Relaxed structures: amorphous Si81B19 oxynitride with 37% N

A learned potential made each cell by melting and quenching, and DFT then relaxed it at 0 K.

A cell of the glass, with its volume free (B7N23O38Si31), relaxed in r2SCAN+rVV10:
99
Lattice="10.7061 0 0 0 10.7061 0 0 0 10.7061" pbc="T T T"
O 9.41 2.758 0.082
Si 9.543 9.317 0.062
O 2.958 8.051 0.177
O 9.708 0.177 0.271
Si 2.578 1.348 0.351
N 5.764 0.372 0.531
N 0.295 8.559 0.541
O 1.997 10.574 0.539
O 9.351 6.528 0.555
O 5.848 3.157 0.888
O 8.025 8.849 0.873
N 5.243 8.33 1.057
Si 6.299 9.625 1.295
Si 5.27 1.764 1.485
Si 10.637 7.194 1.504
Si 8.215 7.191 1.552
N 3.574 1.862 1.693
Si 9.219 2.772 1.717
O 6.83 6.5 1.983
O 1.286 6.564 2.028
N 8.109 1.653 2.063
Si 5.286 7.126 2.278
O 3.987 6.139 2.35
N 10.163 3.828 2.497
N 9.415 7.542 2.699
B 0.735 3.469 2.846
N 2.051 4.222 2.825
Si 2.45 5.861 2.928
N 6.63 9.973 2.939
Si 2.832 2.738 2.955
Si 7.355 0.821 3.222
O 5.769 1.702 3.199
N 1.247 2.058 3.168
B 1.381 0.881 3.838
O 5.468 7.722 3.795
O 4.153 9.969 4.123
O 3.868 2.718 4.206
Si 5.628 9.277 4.209
B 4.932 1.922 4.394
Si 9.255 7.484 4.365
N 1.851 10.545 4.423
O 2.338 6.447 4.457
N 8.025 0.747 4.743
O 8.134 3.455 4.718
O 8.378 6.161 4.708
O 0.017 7.561 4.959
O 8.466 8.74 4.965
B 3.084 10.219 4.995
Si 7.821 4.87 5.473
O 5.23 1.4 5.583
Si 8.509 2.138 5.585
Si 1.302 6.9 5.646
O 6.193 4.935 5.693
Si 7.911 10.034 5.716
N 6.209 9.666 5.804
O 10.057 1.866 6.032
N 3.423 10.209 6.468
Si 5.064 0.048 6.576
N 0.671 5.606 6.573
O 1.966 8.033 6.595
O 8.676 4.703 6.837
B 5.659 5.486 6.836
O 7.611 2.188 6.937
O 0.756 10.42 6.9
O 8.847 10.438 6.998
Si 10.224 0.67 7.162
O 4.356 5.426 7.242
Si 2.036 9.502 7.299
Si 9.905 5.435 7.558
O 6.556 6.112 7.656
Si 1.471 4.854 7.868
N 2.095 3.26 7.98
O 9.406 6.91 8.027
N 5.674 0.539 8.097
Si 6.898 1.705 8.273
N 10.375 1.522 8.66
N 10.682 4.455 8.71
O 2.305 5.977 8.704
Si 3.886 5.763 8.832
B 8.777 7.793 8.829
O 1.844 9.36 8.911
Si 0.644 2.9 9.029
O 6.359 3.034 8.974
Si 6.382 6.554 9.211
O 9.384 8.963 9.204
Si 3.103 2.959 9.329
O 7.86 1.004 9.369
O 7.521 7.659 9.364
N 4.787 7.002 9.532
Si 4.935 0.216 9.642
O 4.509 9.396 9.616
N 4.156 4.267 9.689
N 3.746 1.419 9.755
Si 9.294 1.364 9.959
Si 5.768 3.929 10.166
O 6.693 5.263 10.18
N 1.673 2.646 10.409
B 4.335 8.197 10.441
Si 1.804 9.104 10.532

A cell of the glass, with its volume free (B7N23O40Si32), relaxed in r2SCAN+rVV10:
102
Lattice="11.6617 0 0 0 11.6617 0 0 0 11.6617" pbc="T T T"
O 10.794 9.23 0.001
Si 4.085 2.649 0.136
O 3.504 1.075 0.153
Si 6.8 1.669 0.166
O 1.304 2.805 0.259
N 5.736 2.958 0.406
O 5.957 0.359 0.644
O 7.301 8.648 0.651
B 5.417 10.955 1.104
O 8.022 1.683 1.23
Si 11.394 5.807 1.171
O 11.646 7.386 1.156
B 11.134 8.649 1.197
N 3.613 3.398 1.573
Si 1.908 3.553 1.597
N 5.027 9.819 1.574
N 1.198 5.15 1.746
N 7.031 4.935 1.982
Si 6.424 8.985 2.04
Si 5.41 3.666 2.065
N 10.088 5.424 2.231
N 10.958 9.322 2.412
Si 8.538 4.802 2.738
Si 7.804 1.978 2.814
Si 6.088 6.112 2.752
O 7.393 10.119 2.81
N 6.228 7.664 3.012
N 6.126 2.375 3.107
O 1.349 3.209 3.154
O 8.765 3.231 3.151
N 4.919 4.995 3.217
Si 1.165 4.848 3.436
B 10.278 9.541 3.45
B 10.251 5.671 3.647
N 8.387 0.745 3.891
Si 8.016 10.705 4.138
N 8.923 5.688 4.243
N 11.546 5.592 4.309
O 2.398 5.316 4.353
N 9.482 9.824 4.547
Si 3.91 4.821 4.556
Si 5.584 2.394 4.706
B 9.128 1.229 4.966
N 4.02 3.157 4.971
O 4.974 1.017 5.458
O 7.09 10.643 5.468
O 6.715 3.101 5.628
O 4.459 5.702 5.787
Si 3.582 1.795 5.861
Si 8.867 5.986 5.915
N 9.741 1.537 6.032
Si 11.626 5.77 5.992
Si 9.75 9.129 6.109
O 9.173 7.599 6.172
O 10.213 5.303 6.544
O 11.324 9.297 6.556
O 7.672 5.266 6.742
N 2.448 1.381 6.863
N 1.026 6.425 6.944
Si 7.383 10.408 7.048
Si 6.908 3.852 7.056
O 8.992 10.137 7.137
Si 4.583 5.559 7.386
O 6.781 8.976 7.485
Si 10.377 1.4 7.559
N 11.624 0.234 7.682
O 5.49 4.273 7.727
O 5.184 6.963 7.816
Si 0.101 10.21 7.844
Si 1.587 0.634 8.034
O 11.019 2.819 8.03
O 7.547 2.774 8.056
O 3.158 5.436 8.145
Si 2.117 6.682 8.098
O 1.828 10.47 8.087
N 6.776 11.638 8.086
Si 5.69 8.301 8.473
N 4.58 9.62 8.635
O 9.261 0.96 8.663
Si 7.693 1.309 8.759
B 11.35 3.811 8.89
N 2.308 7.962 9.033
O 10.539 4.88 9.122
Si 2.919 9.467 9.104
O 11.15 9.54 9.146
Si 5.583 10.955 9.165
O 0.941 3.796 9.473
O 4.545 0.46 9.574
N 1.889 1.179 9.648
O 10.49 7.116 9.915
O 6.382 7.871 9.884
O 8.727 9.03 10.099
B 10.681 5.789 10.15
Si 10.299 8.698 10.232
O 7.279 1.48 10.312
Si 1.819 2.774 10.343
Si 3.151 0.309 10.44
O 6.484 10.365 10.393
O 3.379 3.277 10.453
O 2.786 10.39 10.467
Si 7.244 8.96 10.745
O 10.996 5.267 11.363

A cell of the glass, with its volume free (B7N23O38Si31), relaxed in r2SCAN+rVV10:
99
Lattice="10.5305 0 0 0 10.5305 0 0 0 10.5305" pbc="T T T"
O 1.464 4.346 0.01
N 2.122 9.99 0.001
Si 5.919 3.557 0.284
Si 8.13 5.773 0.325
O 1.205 7.313 0.684
O 10.235 9.206 0.757
Si 0.014 6.304 1.002
Si 9.652 0.159 1.097
N 7.188 4.575 1.086
O 4.904 3.274 1.528
Si 1.917 4.609 1.546
Si 2.025 0.152 1.567
O 9.03 6.709 1.607
O 3.359 1.071 1.697
N 0.481 0.973 1.797
O 3.046 5.707 1.911
O 0.538 5.269 2.15
O 8.514 0.184 2.311
Si 3.772 2.48 2.323
O 2.357 3.278 2.288
B 7.583 4.044 2.393
N 7.137 2.744 2.857
O 7.362 7.512 2.944
O 5.412 9.502 2.902
O 2.162 9.734 2.927
O 5.033 6.719 3.042
B 0.387 1.601 3.11
Si 8.537 6.495 3.232
Si 8.089 1.39 3.316
N 8.436 4.792 3.321
Si 3.612 6.054 3.378
Si 5.913 8.026 3.377
N 9.672 2.261 3.57
O 4.439 2.275 3.791
O 1.491 1.458 3.946
Si 6.023 2.49 4.153
O 9.672 7.073 4.238
Si 2.294 0.057 4.327
O 3.571 4.67 4.284
O 2.815 7.14 4.341
N 6.704 0.907 4.441
Si 9.344 3.746 4.404
Si 5.532 10.117 4.486
O 0.011 4.906 4.997
N 6.109 8.544 5.01
N 3.894 10.409 5.096
O 6.116 3.736 5.165
B 10.262 6.354 5.221
O 7.364 6.082 5.598
Si 3.25 4.147 5.806
O 4.854 6.372 5.809
N 1.513 10.126 5.781
N 8.558 3.452 5.9
Si 3.346 6.982 5.886
O 9.504 1.167 6.027
N 1.814 3.327 6.144
Si 6.25 7.231 6.087
Si 7.147 4.491 6.248
O 2.503 5.616 6.389
N 0.235 6.618 6.501
Si 0.917 4.908 6.612
Si 3.056 9.826 6.553
Si 0.15 0.206 6.651
B 8.832 2.226 6.65
O 4.291 3.86 6.963
N 3.419 8.216 6.978
O 9.907 9.359 7.068
Si 10.204 7.851 7.611
Si 1.539 2.656 7.711
N 6.193 7.804 7.684
O 0.724 1.242 7.796
N 6.683 4.689 7.804
O 3.127 0.07 7.946
O 8.423 2.095 7.944
O 8.789 7.158 7.954
N 0.509 4.08 8.06
Si 5.071 4.699 8.188
Si 4.54 7.764 8.355
O 4.301 6.138 8.479
O 2.704 2.582 8.809
Si 7.466 7.629 8.756
O 0.671 8.149 8.874
O 6.614 0.061 9.254
B 3.961 2.524 9.378
Si 3.614 10.21 9.496
Si 8.426 2.082 9.564
N 4.717 3.771 9.591
N 4.363 8.757 9.622
O 8.089 8.852 9.617
N 4.52 1.22 9.742
B 5.968 1.177 9.736
Si 0.053 4.258 9.668
B 7.844 10.165 9.688
O 7.107 6.613 9.991
O 9.612 3.041 10.123
N 8.854 0.553 10.173
N 6.826 2.272 10.171
N 9.717 5.612 10.205
Si 0.983 8.718 10.37

A cell of the glass, with its volume free (B7N23O38Si31), relaxed in r2SCAN+rVV10:
99
Lattice="10.7486 0 0 0 10.7486 0 0 0 10.7486" pbc="T T T"
N 0.37 10.275 0.09
Si 1.192 8.617 0.176
O 6.606 9.431 0.154
O 10.321 4.06 0.606
N 9.285 1.675 0.79
O 1.207 1.975 0.778
Si 7.811 0.812 0.894
N 2.118 4.666 1.079
O 4.957 7.851 1.124
Si 10.122 0.259 1.34
O 3.013 0.524 1.322
N 8 7.482 1.369
Si 6.456 8.366 1.401
Si 0.829 3.64 1.562
N 8.66 10.237 1.597
O 6.579 1.433 1.711
B 2.295 1.599 1.653
O 1.353 8.089 1.721
O 6.717 5.474 1.884
B 7.91 6.154 1.887
B 5.471 5.022 2.166
O 4.295 5.723 2.225
N 5.114 3.632 2.413
Si 3.386 4.303 2.392
O 9.009 5.553 2.443
Si 8.626 8.754 2.423
N 2.418 2.64 2.577
O 0.182 0.52 2.741
Si 6.345 2.565 2.851
B 0.698 7.835 2.88
N 6.901 8.917 3.013
N 10.224 8.669 3.113
N 0.098 3.708 3.175
N 7.969 3.112 3.41
Si 9.229 4.312 3.478
O 1.304 7.097 3.844
Si 0.347 10.035 3.783
Si 1.599 3.304 3.94
O 2.637 4.565 3.875
O 1.986 9.827 3.996
O 6.207 1.708 4.284
Si 6.717 8.459 4.623
Si 7.771 1.952 4.709
O 8.66 0.604 4.791
O 5.779 7.149 4.839
N 9.012 5.016 5.083
O 8.205 7.979 5.131
O 1.526 2.381 5.238
Si 1.985 6.806 5.296
O 3.479 6.239 5.446
N 0.153 10.177 5.469
N 5.897 4.544 5.571
O 6.221 9.616 5.69
Si 1.831 9.826 5.66
B 5.022 3.469 5.834
O 1.036 5.547 5.823
Si 5.027 6.101 5.792
Si 7.616 4.438 6.003
Si 9.527 0.101 6.114
N 4.125 2.611 6.132
O 2.08 8.268 6.104
N 8.085 2.79 6.187
Si 10.199 5.643 6.17
Si 2.622 1.971 6.403
O 2.57 0.303 6.455
Si 8.708 8.01 6.733
B 9.403 2.681 6.767
O 9.984 1.477 6.894
N 9.973 7.016 7.003
N 8.657 9.773 7.047
O 10.22 3.831 7.187
Si 6.943 9.563 7.16
O 5.105 6.264 7.395
O 7.811 5.061 7.483
N 7.199 7.931 7.642
O 1.982 2.763 7.695
O 6.101 10.411 8.203
Si 0.719 3.502 8.349
Si 6.058 7.018 8.459
N 0.971 5.008 9.132
Si 8.074 5.176 9.086
N 10.704 2.3 9.343
O 5.073 8.027 9.269
O 9.383 6.037 9.436
O 2.312 0.738 9.496
O 6.73 5.967 9.54
B 10.742 6.13 9.458
O 8.288 3.694 9.748
Si 6.175 10.545 9.801
O 7.332 0.876 10.082
Si 0.851 1.048 10.078
O 4.724 0.306 10.206
O 3.418 6.317 10.237
N 0.782 7.083 10.227
Si 9.545 2.947 10.47
Si 1.933 5.704 10.454
Si 4.06 7.772 10.507
N 2.841 8.995 10.497
Si 3.243 10.644 10.56

A cell of the glass, with its volume free (B7N23O40Si32), relaxed in r2SCAN+rVV10:
102
Lattice="11.2532 0 0 0 11.2532 0 0 0 11.2532" pbc="T T T"
Si 3.873 10.54 0.224
O 5.352 2.284 0.3
O 5.205 4.902 0.398
O 7.761 4.725 0.465
O 7.193 10.949 0.492
B 10.561 9.697 0.858
Si 9.178 5.288 1.01
O 10.085 10.956 0.954
O 3.648 0.653 1.096
Si 9.923 1.289 1.166
O 8.335 1.64 1.151
B 7.259 0.816 1.282
Si 1.555 5.355 1.342
N 4.061 9.491 1.545
O 10.027 4.084 1.616
Si 4.752 1.68 1.722
O 5.269 7.031 1.656
N 1.407 3.655 1.834
O 10.262 8.775 1.805
N 3.176 5.135 1.967
Si 4.83 5.496 2.01
O 9.017 6.49 2.078
B 2.826 3.723 2.183
N 0.525 6.344 2.288
N 6.268 1.122 2.363
O 3.778 2.754 2.464
Si 10.347 7.338 2.504
Si 4.866 8.314 2.505
N 10.7 1.71 2.626
Si 11.155 3.382 2.595
Si 3.222 9.883 3.008
O 1.733 10.485 3.03
N 5.713 4.874 3.192
O 6.044 9.063 3.388
O 8.629 0.351 3.577
N 3.48 8.237 3.574
Si 7.204 1.098 3.844
Si 10.181 0.708 3.965
Si 0.411 5.961 4.024
O 4.126 10.793 4.03
N 11.132 4.285 4.096
B 1.01 10.054 4.123
N 10.533 7.35 4.223
N 10.879 10.409 4.311
O 7.564 2.49 4.532
B 6.093 4.809 4.452
Si 5.538 10.125 4.555
O 1.78 6.303 4.836
O 6.463 0.131 4.899
Si 2.588 7.738 4.942
N 1.355 8.967 5.048
Si 10.843 8.82 5.125
O 10.427 1.767 5.165
Si 10.704 3.364 5.515
N 6.526 4.673 5.692
Si 7.597 3.433 5.874
O 5.453 9.338 5.943
N 9.28 3.942 6.256
O 3.58 7.538 6.252
N 0.74 3.387 6.57
N 10.063 8.943 6.628
Si 4.761 8.373 7.006
O 8.781 11.155 7.045
N 7.56 2.524 7.384
B 9.542 10.093 7.398
B 0.874 3.232 7.82
O 5.966 7.619 7.807
Si 9.03 3.385 7.859
Si 8.229 1.101 8.056
O 3.997 9.313 8.1
Si 10.119 8.187 8.19
N 9.642 1.964 8.633
O 2.116 5.212 8.565
N 8.707 7.271 8.629
O 1.225 9.451 8.569
O 9.784 9.741 8.745
N 11.154 6.919 8.823
O 9.231 4.594 8.935
Si 7.093 7.702 8.983
Si 2.764 9.103 9.081
O 7.278 0.434 9.19
N 0.889 3.024 9.197
Si 9.702 6.079 9.362
Si 1.459 6.466 9.43
O 2.646 7.551 9.534
O 0.386 0.433 9.66
Si 10.95 1.872 9.69
O 6.075 4.009 9.68
O 7.059 9.134 9.727
Si 1.982 4.174 9.835
Si 0.936 10.255 9.998
O 6.659 6.614 10.124
O 3.375 3.438 10.222
Si 6.687 10.614 10.242
N 2.602 10.168 10.42
O 5.085 10.686 10.405
Si 4.889 3.508 10.675
Si 6.612 5.166 10.719
N 1.447 5.445 10.878
O 9.836 6.014 10.967
O 0.091 9.343 11.045
O 10.592 2.143 11.225
